Relaxed structures from a DFT study of interstitial Li in HfO2 (P21/c)

They can include metastable forms and reference structures, such as a clean host or a free molecule. Learned potentials proposed many of the starting structures, and made any amorphous part.

A periodic cell (Hf48LiO96, charge -1), relaxed in HSE06:
145
Lattice="-4.2489 10.3633 -5.2169 4.2489 10.3633 5.2169 11.0918 -5.1816 -5.2374" pbc="T T T"
Hf 7.629 5.395 -8.882
O 6.126 6.537 -7.937
O 6.62 3.847 -7.713
O 6.663 9.035 -7.732
O 3.375 5.996 -7.064
O 8.483 0.869 -7.04
O 8.437 6.055 -7.009
O 8.477 11.242 -7.035
Hf 5.086 10.136 -6.755
Hf 5.068 4.951 -6.735
Hf 2.21 7.524 -6.356
Hf 7.3 2.367 -6.312
Hf 7.294 7.571 -6.3
O 9.035 -1.719 -6.056
O -1.148 8.548 -6.121
O 4.001 8.564 -6.091
O 3.904 3.446 -6.021
O 9.002 3.462 -6.01
O 9.026 8.651 -6.037
O 0.649 6.41 -5.35
O 10.852 6.443 -5.362
O 10.838 11.62 -5.352
O 0.602 11.736 -5.354
O 10.846 -3.915 -5.339
O 5.737 1.25 -5.347
O 10.842 1.265 -5.347
O 5.76 6.413 -5.334
O 5.735 11.611 -5.341
O 1.412 9.025 -5.231
O 6.216 3.909 -5.104
O 6.235 9.109 -5.104
O 2.982 6.84 -4.463
O 8.043 1.724 -4.427
O 8.055 6.916 -4.413
O -2.17 12.07 -4.401
O 2.919 12.076 -4.442
O 8.042 12.082 -4.429
Hf 9.758 -2.358 -4.159
Hf 4.641 7.982 -4.155
Hf 9.778 8.002 -4.154
Hf -0.393 8.117 -4.232
Li -0.904 10.788 -4.23
Hf 9.76 13.157 -4.156
Hf 4.65 2.801 -4.127
Hf 9.759 2.806 -4.137
Hf 4.625 13.153 -4.147
Hf -0.432 13.286 -4.141
Hf 1.69 10.517 -3.757
Hf 6.869 0.207 -3.714
Hf 11.974 0.231 -3.714
Hf 1.751 5.413 -3.709
Hf 6.875 5.4 -3.705
Hf 11.986 5.397 -3.714
Hf 6.864 10.577 -3.7
Hf 12.02 10.61 -3.729
Hf 6.876 15.747 -3.721
O 8.611 -0.847 -3.452
O 3.469 4.292 -3.404
O 8.594 4.319 -3.424
O 3.468 9.449 -3.415
O 8.594 9.501 -3.431
O 3.477 14.672 -3.425
O 8.599 14.667 -3.443
O -1.771 9.48 -3.345
O 0.082 11.678 -2.787
O 5.301 16.86 -2.755
O 5.33 1.336 -2.734
O 10.42 1.342 -2.733
O 0.218 6.527 -2.721
O 5.316 6.524 -2.733
O 10.426 6.519 -2.748
O 5.294 11.691 -2.731
O 10.426 11.7 -2.741
O 5.83 -1.355 -2.572
O 0.68 3.837 -2.498
O 5.787 3.857 -2.504
O 10.899 3.851 -2.507
O 0.658 9.045 -2.474
O 5.788 9.038 -2.499
O 10.907 9.03 -2.528
O 0.675 14.206 -2.508
O 5.785 14.195 -2.506
O 2.52 0.858 -1.774
O 7.628 0.852 -1.824
O 2.529 6.09 -1.833
O 7.615 6.057 -1.812
O 12.733 6.053 -1.827
O 2.463 11.231 -1.84
O 7.617 11.236 -1.819
O 2.491 16.376 -1.801
Hf 9.342 10.148 -1.55
Hf 4.287 -0.242 -1.473
Hf -0.875 4.982 -1.542
Hf 4.226 4.99 -1.546
Hf 9.332 4.971 -1.534
Hf -0.929 10.138 -1.492
Hf 4.189 10.148 -1.548
Hf -0.893 15.343 -1.514
Hf 4.228 15.321 -1.526
Hf 1.338 2.366 -1.084
Hf 6.448 2.362 -1.105
Hf 11.545 2.377 -1.096
Hf 1.314 7.558 -1.105
Hf 6.439 7.574 -1.097
Hf 11.56 7.565 -1.114
Hf 1.333 12.727 -1.104
Hf 6.429 12.726 -1.089
Hf 1.348 17.915 -1.077
O 3.022 3.514 -0.784
O 8.163 3.463 -0.821
O 13.265 3.46 -0.825
O 8.164 8.65 -0.821
O 3.026 8.661 -0.793
O 3.049 13.805 -0.813
O 9.996 6.438 -0.142
O 4.87 6.469 -0.124
O 4.864 11.613 -0.119
O 0.246 3.935 0.113
O 10.461 3.916 0.099
O 5.366 3.984 0.098
O 0.222 9.11 0.125
O 5.352 9.111 0.11
O 10.481 9.11 0.067
O 0.252 14.3 0.103
O 5.354 14.272 0.11
O 0.227 19.481 0.115
O 2.066 6.903 0.795
O 7.191 6.911 0.791
O 12.293 6.911 0.782
O 2.067 12.081 0.794
O 7.18 12.074 0.803
O 2.061 17.307 0.801
Hf 3.787 7.992 1.079
Hf 8.914 8.001 1.07
Hf 3.797 13.158 1.082
Hf 6.031 5.425 1.516
Hf 6.036 10.559 1.541
O 2.603 4.344 1.816
O 2.609 9.493 1.812
O 7.734 9.48 1.8
O 2.63 14.683 1.789
O 4.446 6.516 2.491
O 4.452 11.692 2.505
O 4.919 9.027 2.726
Hf 3.358 10.145 3.695

A periodic cell (Hf48LiO96, net moment 1 μB), relaxed in HSE06:
145
Lattice="-4.2489 10.3633 -5.2169 4.2489 10.3633 5.2169 11.0918 -5.1816 -5.2374" pbc="T T T"
Hf 7.746 5.399 -8.931
O 6.184 6.527 -7.964
O 6.666 3.853 -7.735
O 6.633 9.038 -7.709
O 8.496 0.879 -7.049
O 3.368 6.045 -7.022
O 8.486 6.058 -7.046
O 8.453 11.245 -6.982
Hf 5.098 4.968 -6.758
Hf 5.064 10.14 -6.703
Hf 7.336 2.385 -6.31
Hf 2.187 7.548 -6.302
Hf 7.312 7.567 -6.325
O 9.036 8.648 -6.061
O 9.054 -1.71 -6.029
O 3.925 3.454 -6.046
O 9.041 3.476 -6.027
O -1.195 8.646 -6.025
O 3.897 8.61 -6.009
O 10.864 -3.912 -5.358
O 5.752 1.263 -5.351
O 5.753 6.442 -5.351
O 10.856 11.625 -5.365
O 10.818 1.281 -5.345
O 0.627 6.43 -5.329
O 10.857 6.44 -5.347
O 0.622 11.625 -5.332
O 5.73 11.619 -5.279
O 6.236 3.932 -5.133
O 1.111 9.108 -5.111
O 6.223 9.107 -5.103
O 8.055 1.722 -4.418
O 2.929 6.899 -4.387
O 8.066 6.92 -4.44
O -2.167 12.09 -4.426
O 2.929 12.098 -4.402
O 8.047 12.105 -4.409
Hf 4.675 2.788 -4.167
Hf 9.784 8.003 -4.156
Hf 9.77 13.172 -4.151
Hf 9.789 -2.353 -4.148
Hf 9.821 2.799 -4.123
Hf -0.454 7.991 -4.138
Hf 4.655 7.987 -4.14
Hf -0.458 13.183 -4.127
Hf 4.658 13.168 -4.128
Hf 6.893 0.219 -3.702
Hf 1.776 5.375 -3.696
Hf 6.922 5.398 -3.737
Hf 11.988 5.402 -3.709
Hf 1.761 10.583 -3.698
Hf 6.882 10.589 -3.697
Hf 11.996 10.586 -3.721
Hf 6.889 15.772 -3.701
Hf 11.83 0.357 -3.546
O 8.598 -0.873 -3.412
O 3.519 4.312 -3.438
O 8.625 4.34 -3.431
O -1.629 9.496 -3.413
O 3.49 9.508 -3.427
O 8.608 9.503 -3.432
O 3.48 14.683 -3.42
O 8.606 14.689 -3.429
O 5.302 1.332 -2.737
O 0.228 6.521 -2.715
O 5.328 6.505 -2.75
O 10.431 6.545 -2.734
O 0.196 11.71 -2.722
O 5.309 11.701 -2.703
O 10.435 11.703 -2.744
O 5.311 16.875 -2.73
O 10.202 1.346 -2.597
O 5.787 -1.35 -2.505
O 0.689 3.837 -2.498
O 5.844 3.825 -2.537
O 10.906 3.909 -2.49
O 0.677 9.037 -2.508
O 5.791 9.026 -2.503
O 10.925 9.043 -2.515
O 0.668 14.214 -2.516
O 5.791 14.212 -2.501
O 7.557 0.809 -1.769
O 2.514 0.872 -1.816
O 2.507 5.971 -1.761
O 7.615 6.055 -1.823
O 12.752 6.07 -1.833
O 2.499 11.226 -1.803
O 7.624 11.228 -1.809
O 2.504 16.418 -1.817
Hf 4.353 4.965 -1.603
Hf -0.898 15.343 -1.553
Hf 4.237 -0.215 -1.535
Hf -0.883 4.977 -1.522
Hf 9.333 4.975 -1.531
Hf -0.89 10.152 -1.521
Hf 4.226 10.152 -1.532
Hf 9.354 10.158 -1.542
Hf 4.224 15.331 -1.533
Hf 1.325 2.343 -1.102
Hf 6.457 2.36 -1.086
Hf 11.524 2.416 -1.086
Hf 1.321 7.576 -1.089
Hf 6.466 7.574 -1.095
Hf 11.571 7.566 -1.1
Hf 1.33 12.742 -1.089
Hf 6.448 12.738 -1.092
Hf 1.333 17.927 -1.095
O 3.059 3.493 -0.819
O 8.17 3.45 -0.812
O 13.267 3.475 -0.815
O 3.055 8.624 -0.835
O 8.18 8.649 -0.816
O 3.053 13.822 -0.812
Li 2.177 4.949 -0.183
O 4.908 6.428 -0.146
O 10.009 6.451 -0.125
O 4.879 11.616 -0.111
O 5.37 3.927 0.081
O 10.464 3.939 0.114
O 0.313 3.996 0.107
O 0.286 9.111 0.101
O 5.354 9.102 0.102
O 10.486 9.116 0.099
O 0.251 14.298 0.098
O 5.365 14.285 0.109
O 0.247 19.479 0.105
O 2.139 6.795 0.711
O 7.199 6.91 0.793
O 12.319 6.915 0.793
O 2.076 12.088 0.798
O 7.191 12.084 0.794
O 2.078 17.271 0.796
Hf 3.78 7.97 1.058
Hf 8.92 7.993 1.076
Hf 3.791 13.168 1.079
Hf 6.021 5.404 1.508
Hf 6.014 10.57 1.511
O 2.599 4.371 1.743
O 2.607 9.466 1.8
O 7.734 9.493 1.794
O 2.629 14.683 1.801
O 4.446 6.521 2.479
O 4.448 11.691 2.49
O 4.929 9.03 2.712
Hf 3.358 10.138 3.686

A periodic cell (Hf48LiO96, charge +1), relaxed in HSE06:
145
Lattice="-4.2489 10.3633 -5.2169 4.2489 10.3633 5.2169 11.0918 -5.1816 -5.2374" pbc="T T T"
Hf 7.745 5.399 -8.933
O 6.176 6.522 -7.96
O 6.658 3.849 -7.747
O 6.642 9.037 -7.718
O 8.487 0.872 -7.045
O 3.36 6.048 -7.031
O 8.48 6.048 -7.042
O 8.448 11.228 -7.026
Hf 5.086 4.966 -6.767
Hf 5.064 10.14 -6.726
Hf 7.311 2.377 -6.334
Hf 2.181 7.546 -6.306
Hf 7.31 7.556 -6.323
O 3.921 3.443 -6.058
O 9.033 8.643 -6.069
O 9.018 -1.722 -6.039
O 9.029 3.459 -6.046
O -1.203 8.646 -6.025
O 3.9 8.63 -6.022
O 10.868 -3.911 -5.351
O 5.744 1.249 -5.358
O 5.746 6.438 -5.353
O 10.852 6.439 -5.351
O 10.85 11.624 -5.359
O 10.842 1.259 -5.324
O 0.622 6.431 -5.324
O 0.619 11.625 -5.335
O 5.733 11.614 -5.328
O 6.23 3.928 -5.151
O 1.106 9.106 -5.113
O 6.215 9.102 -5.115
O 8.037 1.728 -4.427
O 2.933 6.889 -4.405
O 8.059 6.915 -4.442
O -2.165 12.105 -4.411
O 2.938 12.072 -4.426
O 8.041 12.095 -4.417
Hf 9.751 -2.387 -4.155
Hf 4.678 2.768 -4.191
Hf 9.755 2.816 -4.154
Hf 9.779 7.996 -4.161
Hf 9.768 13.174 -4.151
Hf -0.46 7.988 -4.136
Hf 4.65 7.984 -4.146
Hf -0.434 13.148 -4.14
Hf 4.653 13.162 -4.138
Hf 6.877 0.203 -3.712
Hf 1.759 5.386 -3.684
Hf 6.907 5.4 -3.75
Hf 11.975 5.403 -3.71
Hf 1.764 10.569 -3.696
Hf 6.873 10.577 -3.706
Hf 11.991 10.579 -3.717
Hf 6.867 15.758 -3.702
Hf 11.861 0.217 -3.647
O 3.493 4.282 -3.451
O 8.6 -0.868 -3.423
O 8.612 4.335 -3.445
O -1.627 9.501 -3.419
O 3.477 9.485 -3.414
O 8.595 9.495 -3.441
O 3.475 14.669 -3.421
O 8.595 14.687 -3.437
O 5.322 6.497 -2.753
O 5.308 1.318 -2.74
O 10.372 1.353 -2.708
O 0.214 6.517 -2.706
O 10.413 6.524 -2.738
O 0.199 11.692 -2.723
O 5.303 11.692 -2.724
O 10.423 11.696 -2.744
O 5.292 16.874 -2.728
O 5.845 3.802 -2.571
O 5.785 -1.348 -2.51
O 0.68 3.852 -2.488
O 10.9 3.852 -2.511
O 0.677 9.024 -2.499
O 5.78 9.013 -2.502
O 10.904 9.031 -2.521
O 0.652 14.208 -2.519
O 5.782 14.208 -2.503
O 7.603 0.84 -1.809
O 2.523 0.907 -1.815
O 2.536 6.018 -1.755
O 7.596 6.033 -1.821
O 12.724 6.057 -1.822
O 2.504 11.232 -1.811
O 7.61 11.219 -1.818
O 2.493 16.408 -1.814
Hf 4.341 4.92 -1.675
Hf 4.225 -0.218 -1.536
Hf -0.898 4.964 -1.518
Hf 9.33 4.969 -1.536
Hf -0.89 10.149 -1.526
Hf 4.219 10.147 -1.53
Hf 9.329 10.141 -1.55
Hf -0.902 15.349 -1.529
Hf 4.218 15.327 -1.525
Hf 1.342 2.396 -1.079
Hf 6.46 2.355 -1.096
Hf 11.546 2.393 -1.08
Hf 1.323 7.561 -1.088
Hf 6.437 7.552 -1.092
Hf 11.545 7.558 -1.104
Hf 1.329 12.738 -1.087
Hf 6.439 12.734 -1.099
Hf 1.329 17.925 -1.089
O 8.172 3.444 -0.826
O 13.273 3.463 -0.823
O 3.048 3.558 -0.771
O 3.037 8.646 -0.79
O 8.149 8.626 -0.826
O 3.046 13.821 -0.808
O 4.791 6.378 -0.118
O 9.976 6.435 -0.125
O 4.875 11.613 -0.113
O 0.232 3.938 0.128
O 5.386 3.911 0.068
O 10.464 3.926 0.105
O 0.247 9.103 0.111
O 5.353 9.096 0.113
O 10.454 9.102 0.096
O 0.245 14.297 0.1
O 5.358 14.286 0.115
O 0.243 19.479 0.107
Li 3.007 5.458 0.283
O 2.06 6.881 0.821
O 7.152 6.902 0.786
O 12.286 6.904 0.786
O 2.066 12.086 0.801
O 7.195 12.073 0.778
O 2.07 17.27 0.799
Hf 3.794 8.043 1.105
Hf 8.893 7.983 1.074
Hf 3.786 13.167 1.085
Hf 6.015 5.384 1.518
Hf 6.014 10.592 1.522
O 2.618 4.383 1.744
O 2.606 9.504 1.813
O 7.718 9.486 1.801
O 2.621 14.678 1.807
O 4.433 6.527 2.48
O 4.448 11.706 2.501
O 4.922 9.044 2.721
Hf 3.354 10.163 3.704

A periodic cell (Hf48LiO96, charge +1), relaxed in HSE06:
145
Lattice="-4.2489 10.3633 -5.2169 4.2489 10.3633 5.2169 11.0918 -5.1816 -5.2374" pbc="T T T"
Hf 7.738 5.397 -8.932
O 6.176 6.532 -7.96
O 6.654 3.852 -7.738
O 6.635 9.048 -7.709
O 8.482 0.875 -7.042
O 3.361 6.05 -7.021
O 8.479 6.059 -7.048
O 8.464 11.262 -7.011
Hf 5.083 4.967 -6.756
Hf 5.049 10.144 -6.712
Hf 7.303 2.382 -6.324
Hf 2.178 7.548 -6.301
Hf 7.307 7.561 -6.316
O 9.024 8.655 -6.058
O 9.054 -1.721 -6.031
O 3.915 3.45 -6.045
O 9.019 3.472 -6.037
O -1.201 8.64 -6.026
O 3.897 8.629 -6.02
O 10.853 -3.915 -5.358
O 10.847 11.621 -5.36
O 5.741 1.255 -5.35
O 10.819 1.27 -5.313
O 0.62 6.429 -5.325
O 5.742 6.442 -5.347
O 10.85 6.438 -5.349
O 0.617 11.623 -5.336
O 5.726 11.616 -5.311
O 6.223 3.93 -5.134
O 1.104 9.106 -5.111
O 6.211 9.106 -5.109
O 8.034 1.737 -4.419
O 2.924 6.901 -4.393
O 8.057 6.914 -4.44
O -2.172 12.08 -4.434
O 2.928 12.086 -4.416
O 8.036 12.101 -4.404
Hf 9.768 -2.37 -4.153
Hf 4.66 2.788 -4.165
Hf 9.775 7.998 -4.156
Hf 9.745 2.826 -4.149
Hf -0.465 7.988 -4.138
Hf 4.647 7.988 -4.139
Hf -0.459 13.164 -4.136
Hf 4.646 13.167 -4.128
Hf 9.766 13.174 -4.146
Hf 6.875 0.212 -3.71
Hf 1.767 5.377 -3.696
Hf 6.893 5.404 -3.736
Hf 11.98 5.399 -3.709
Hf 1.755 10.577 -3.699
Hf 6.87 10.578 -3.695
Hf 11.987 10.581 -3.72
Hf 6.876 15.767 -3.695
Hf 11.864 0.261 -3.57
O 8.61 -0.852 -3.424
O 3.509 4.316 -3.436
O 8.603 4.341 -3.436
O -1.639 9.494 -3.414
O 3.476 9.497 -3.42
O 8.596 9.496 -3.431
O 3.47 14.673 -3.417
O 8.596 14.688 -3.427
O 5.305 1.329 -2.734
O 10.36 1.379 -2.674
O 0.213 6.518 -2.706
O 5.315 6.507 -2.744
O 10.42 6.529 -2.735
O 0.188 11.702 -2.726
O 5.298 11.695 -2.715
O 10.424 11.7 -2.742
O 5.301 16.877 -2.724
O 5.792 -1.343 -2.507
O 0.681 3.835 -2.488
O 5.833 3.828 -2.537
O 10.897 3.863 -2.505
O 0.666 9.033 -2.502
O 5.78 9.022 -2.502
O 10.913 9.033 -2.517
O 0.651 14.209 -2.518
O 5.782 14.211 -2.501
O 7.594 0.846 -1.8
O 2.507 0.859 -1.821
O 2.496 5.98 -1.751
O 7.605 6.049 -1.822
O 12.736 6.059 -1.829
O 2.492 11.225 -1.806
O 7.611 11.221 -1.808
O 2.493 16.411 -1.814
Hf 4.344 4.964 -1.598
Hf 4.23 -0.222 -1.535
Hf -0.901 4.978 -1.526
Hf 9.328 4.978 -1.533
Hf 4.212 10.145 -1.529
Hf 9.339 10.149 -1.543
Hf -0.899 10.157 -1.528
Hf -0.894 15.34 -1.54
Hf 4.215 15.328 -1.528
Hf 1.32 2.32 -1.112
Hf 6.45 2.365 -1.091
Hf 11.527 2.413 -1.054
Hf 1.299 7.578 -1.085
Hf 6.454 7.568 -1.09
Hf 11.561 7.562 -1.103
Hf 1.324 12.738 -1.089
Hf 6.438 12.734 -1.094
Hf 1.328 17.923 -1.093
O 3.054 3.481 -0.828
O 8.168 3.453 -0.818
O 13.259 3.471 -0.806
O 3.03 8.621 -0.813
O 8.168 8.641 -0.814
O 3.044 13.82 -0.807
Li 2.108 4.904 -0.289
O 4.881 6.425 -0.136
O 10 6.442 -0.124
O 4.871 11.61 -0.115
O 5.363 3.922 0.079
O 10.461 3.933 0.113
O 0.323 3.984 0.111
O 0.246 9.101 0.11
O 5.338 9.092 0.106
O 10.478 9.109 0.096
O 0.243 14.295 0.099
O 5.356 14.283 0.114
O 0.239 19.477 0.105
O 2.065 6.805 0.764
O 7.187 6.903 0.793
O 12.305 6.918 0.797
O 2.068 12.08 0.8
O 7.181 12.081 0.795
O 2.068 17.268 0.8
Hf 3.772 7.967 1.071
Hf 8.909 7.986 1.076
Hf 3.784 13.164 1.081
Hf 6.012 5.398 1.51
Hf 6.009 10.563 1.506
O 2.577 4.345 1.747
O 2.59 9.456 1.807
O 7.73 9.487 1.794
O 2.621 14.681 1.806
O 4.434 6.511 2.48
O 4.441 11.682 2.488
O 4.914 9.02 2.709
Hf 3.348 10.134 3.687

A periodic cell (Hf48LiO96, charge -1), relaxed in HSE06:
145
Lattice="-4.2489 10.3633 -5.2169 4.2489 10.3633 5.2169 11.0918 -5.1816 -5.2374" pbc="T T T"
Hf 7.734 5.389 -8.931
O 6.174 6.518 -7.969
O 6.659 3.848 -7.734
O 6.623 9.025 -7.716
O 8.494 0.88 -7.054
O 3.358 6.037 -7.027
O 8.473 6.044 -7.045
O 8.434 11.181 -6.928
Hf 5.093 4.962 -6.763
Hf 5.059 10.125 -6.7
Hf 7.348 2.384 -6.298
Hf 2.179 7.54 -6.304
Hf 7.302 7.563 -6.331
O 9.04 8.617 -6.068
O 9.037 -1.702 -6.026
O 3.915 3.452 -6.048
O 9.048 3.47 -6.021
O -1.204 8.644 -6.027
O 3.882 8.591 -6
O 10.855 -3.92 -5.361
O 5.742 1.265 -5.354
O 10.812 1.28 -5.357
O 5.744 6.436 -5.356
O 10.854 11.619 -5.367
O 0.617 6.425 -5.333
O 10.849 6.436 -5.346
O 0.607 11.619 -5.331
O 5.711 11.619 -5.273
O 6.227 3.928 -5.133
O 1.102 9.103 -5.112
O 6.219 9.099 -5.101
O 8.053 1.706 -4.419
O 2.918 6.892 -4.385
O 8.055 6.916 -4.44
O -2.18 12.085 -4.422
O 2.914 12.099 -4.395
O 8.045 12.096 -4.42
Hf 4.668 2.785 -4.169
Hf 9.773 8 -4.155
Hf 9.747 13.16 -4.164
Hf 9.789 -2.345 -4.149
Hf 9.867 2.778 -4.088
Hf -0.46 7.988 -4.139
Hf 4.648 7.98 -4.14
Hf -0.472 13.185 -4.122
Hf 4.658 13.161 -4.14
Hf 6.891 0.221 -3.698
Hf 1.767 5.371 -3.697
Hf 6.923 5.388 -3.735
Hf 11.976 5.402 -3.71
Hf 1.75 10.579 -3.699
Hf 6.879 10.601 -3.714
Hf 11.987 10.585 -3.72
Hf 6.88 15.767 -3.715
Hf 11.814 0.424 -3.502
O 8.572 -0.899 -3.404
O 3.507 4.303 -3.439
O 8.611 4.331 -3.422
O -1.636 9.49 -3.415
O 3.482 9.506 -3.432
O 8.602 9.5 -3.435
O 3.473 14.683 -3.424
O 8.598 14.684 -3.436
O 5.313 6.498 -2.752
O 5.28 1.328 -2.742
O 0.221 6.518 -2.719
O 10.423 6.565 -2.733
O 0.187 11.705 -2.721
O 5.301 11.697 -2.703
O 10.429 11.702 -2.746
O 5.303 16.865 -2.736
O 10.075 1.321 -2.571
O 5.766 -1.364 -2.505
O 0.683 3.834 -2.504
O 5.828 3.819 -2.535
O 10.881 3.981 -2.486
O 0.67 9.031 -2.512
O 5.783 9.022 -2.506
O 10.921 9.053 -2.513
O 0.675 14.205 -2.515
O 5.784 14.205 -2.507
O 2.503 0.869 -1.816
O 2.494 5.96 -1.768
O 7.6 6.062 -1.826
O 12.751 6.079 -1.839
O 2.49 11.219 -1.801
O 7.617 11.231 -1.816
O 2.498 16.416 -1.819
O 7.51 0.774 -1.749
Hf 4.337 4.963 -1.6
Hf -0.909 15.33 -1.555
Hf 4.228 -0.219 -1.537
Hf -0.884 4.975 -1.516
Hf 9.314 4.97 -1.524
Hf -0.898 10.141 -1.515
Hf 4.221 10.148 -1.536
Hf 9.349 10.161 -1.545
Hf 4.217 15.326 -1.541
Hf 11.506 2.414 -1.168
Hf 1.311 2.343 -1.098
Hf 6.443 2.349 -1.085
Hf 1.313 7.57 -1.082
Hf 6.456 7.575 -1.099
Hf 11.563 7.567 -1.102
Hf 1.321 12.736 -1.09
Hf 6.439 12.734 -1.096
Hf 1.322 17.923 -1.097
O 8.142 3.446 -0.807
O 3.044 3.489 -0.816
O 13.264 3.467 -0.838
O 3.057 8.615 -0.849
O 8.169 8.654 -0.816
O 3.047 13.819 -0.818
Li 2.15 4.937 -0.156
O 4.91 6.426 -0.15
O 9.999 6.461 -0.127
O 4.87 11.614 -0.114
O 5.354 3.924 0.082
O 10.441 3.947 0.105
O 0.296 3.99 0.097
O 0.305 9.118 0.089
O 5.348 9.102 0.101
O 10.475 9.119 0.099
O 0.245 14.293 0.101
O 5.357 14.282 0.104
O 0.239 19.472 0.102
O 2.172 6.767 0.683
O 7.191 6.909 0.794
O 12.315 6.905 0.784
O 2.069 12.094 0.796
O 7.182 12.08 0.789
O 2.073 17.268 0.793
Hf 3.768 7.965 1.052
Hf 8.913 7.992 1.074
Hf 3.782 13.168 1.077
Hf 6.012 5.401 1.506
Hf 6.004 10.569 1.512
O 2.604 4.371 1.748
O 2.608 9.477 1.784
O 7.721 9.491 1.793
O 2.623 14.682 1.8
O 4.438 6.519 2.48
O 4.441 11.693 2.487
O 4.924 9.03 2.713
Hf 3.347 10.133 3.682

A periodic cell (Hf48LiO96, net moment 1 μB), relaxed in HSE06:
145
Lattice="-4.2489 10.3633 -5.2169 4.2489 10.3633 5.2169 11.0918 -5.1816 -5.2374" pbc="T T T"
Hf 7.633 5.393 -8.886
O 6.132 6.534 -7.939
O 6.629 3.85 -7.718
O 6.656 9.035 -7.73
O 3.368 6.014 -7.05
O 8.483 0.87 -7.04
O 8.446 6.054 -7.019
O 8.475 11.242 -7.034
Hf 5.083 10.142 -6.753
Hf 5.068 4.957 -6.736
Hf 7.301 2.37 -6.317
Hf 2.205 7.537 -6.339
Hf 7.299 7.57 -6.303
O 9.032 -1.72 -6.05
O 3.959 8.597 -6.067
O 3.902 3.451 -6.025
O 9.01 3.461 -6.023
O 9.026 8.65 -6.039
O -1.178 8.65 -6.041
O 5.739 1.253 -5.351
O 10.853 6.444 -5.365
O 0.572 11.644 -5.352
O 10.853 11.629 -5.35
O 10.853 -3.918 -5.337
O 10.846 1.261 -5.346
O 0.636 6.423 -5.344
O 5.749 6.424 -5.335
O 5.729 11.614 -5.34
O 1.285 9.053 -5.208
O 6.215 3.915 -5.11
O 6.225 9.108 -5.11
O 8.046 1.725 -4.431
O 2.96 6.865 -4.448
O 8.051 6.912 -4.418
O -2.159 12.058 -4.407
O 2.908 12.082 -4.435
O 8.039 12.084 -4.429
Li -0.884 10.789 -4.297
Hf 9.758 -2.362 -4.157
Hf -0.402 8.042 -4.176
Hf 4.65 7.978 -4.151
Hf 9.773 7.999 -4.153
Hf 9.755 13.159 -4.154
Hf 4.649 2.802 -4.14
Hf 9.763 2.807 -4.141
Hf 4.633 13.16 -4.145
Hf -0.442 13.286 -4.131
Hf 6.882 0.211 -3.728
Hf 11.969 0.228 -3.71
Hf 1.757 5.402 -3.705
Hf 6.876 5.397 -3.707
Hf 11.988 5.397 -3.713
Hf 1.742 10.533 -3.722
Hf 6.864 10.577 -3.703
Hf 12.011 10.599 -3.722
Hf 6.877 15.75 -3.717
O 8.607 -0.851 -3.445
O 3.472 4.297 -3.41
O 8.593 4.316 -3.427
O -1.727 9.495 -3.375
O 3.474 9.46 -3.413
O 8.593 9.502 -3.435
O 3.472 14.672 -3.42
O 8.597 14.672 -3.435
O 0.11 11.675 -2.792
O 5.319 1.325 -2.744
O 10.415 1.341 -2.733
O 0.21 6.52 -2.722
O 5.311 6.517 -2.732
O 10.425 6.517 -2.747
O 5.291 11.692 -2.731
O 10.425 11.701 -2.742
O 5.306 16.866 -2.747
O 5.819 -1.357 -2.57
O 0.681 3.839 -2.497
O 5.784 3.843 -2.504
O 10.899 3.85 -2.509
O 0.66 9.034 -2.481
O 5.786 9.032 -2.502
O 10.906 9.03 -2.529
O 0.673 14.213 -2.502
O 5.783 14.199 -2.509
O 2.528 0.868 -1.801
O 7.611 0.854 -1.822
O 7.612 6.049 -1.815
O 2.52 6.074 -1.826
O 12.735 6.054 -1.829
O 2.475 11.231 -1.829
O 7.613 11.234 -1.821
O 2.512 16.423 -1.812
Hf 4.28 -0.242 -1.575
Hf 9.339 10.149 -1.553
Hf -0.881 4.973 -1.532
Hf 4.226 4.983 -1.544
Hf 9.329 4.966 -1.538
Hf -0.922 10.143 -1.492
Hf 4.206 10.145 -1.535
Hf -0.895 15.347 -1.509
Hf 4.228 15.325 -1.53
Hf 1.337 2.368 -1.087
Hf 6.44 2.362 -1.099
Hf 11.544 2.378 -1.097
Hf 1.323 7.554 -1.092
Hf 6.441 7.565 -1.1
Hf 11.56 7.563 -1.116
Hf 1.332 12.736 -1.096
Hf 6.431 12.729 -1.094
Hf 1.344 17.929 -1.073
O 3.029 3.501 -0.784
O 8.154 3.454 -0.822
O 13.264 3.461 -0.823
O 8.165 8.642 -0.829
O 3.033 8.654 -0.796
O 3.042 13.821 -0.809
O 9.993 6.438 -0.141
O 4.874 6.453 -0.119
O 4.865 11.615 -0.117
O 0.249 3.928 0.115
O 10.455 3.92 0.099
O 5.363 3.955 0.103
O 0.228 9.11 0.122
O 5.353 9.108 0.108
O 10.48 9.11 0.067
O 0.248 14.301 0.105
O 5.353 14.278 0.107
O 0.226 19.479 0.119
O 2.067 6.902 0.801
O 7.194 6.906 0.784
O 12.292 6.91 0.783
O 2.067 12.085 0.794
O 7.181 12.073 0.795
O 2.077 17.293 0.802
Hf 8.921 7.981 1.049
Hf 3.787 7.989 1.083
Hf 3.792 13.166 1.083
Hf 6.028 5.425 1.519
Hf 6.015 10.571 1.526
O 2.602 4.34 1.818
O 2.613 9.494 1.81
O 7.733 9.478 1.784
O 2.626 14.681 1.797
O 4.448 6.519 2.497
O 4.451 11.695 2.503
O 4.925 9.032 2.726
Hf 3.355 10.145 3.695
